Relaxed crystal structures

Tb6ErTe8 (Fm-3m), relaxed in r2SCAN:
{"group": "Fm-3m", "cell": {"a": 12.294}, "sites": [["Tb", "24d", 0, 0.25, 0.25], ["Er", "4a", 0, 0, 0], ["Te", "8c", 0.25, 0.25, 0.25], ["Te", "24e", 0.2518, 0, 0]]}

Tb6ScS8 (Fm-3m), relaxed in r2SCAN:
{"group": "Fm-3m", "cell": {"a": 11.009}, "sites": [["Tb", "24d", 0, 0.25, 0.25], ["Sc", "4a", 0, 0, 0], ["S", "8c", 0.25, 0.25, 0.25], ["S", "24e", 0.2415, 0, 0]]}

CaNd6Se8 (Fm-3m), relaxed in r2SCAN:
{"group": "Fm-3m", "cell": {"a": 11.902}, "sites": [["Ca", "4a", 0, 0, 0], ["Nd", "24d", 0, 0.25, 0.25], ["Se", "8c", 0.25, 0.25, 0.25], ["Se", "24e", 0.2481, 0, 0]]}

CaHo6Se8 (Fm-3m), relaxed in r2SCAN:
{"group": "Fm-3m", "cell": {"a": 11.402}, "sites": [["Ho", "24d", 0, 0.25, 0.25], ["Ca", "4a", 0, 0, 0], ["Se", "8c", 0.25, 0.25, 0.25], ["Se", "24e", 0.2543, 0, 0]]}
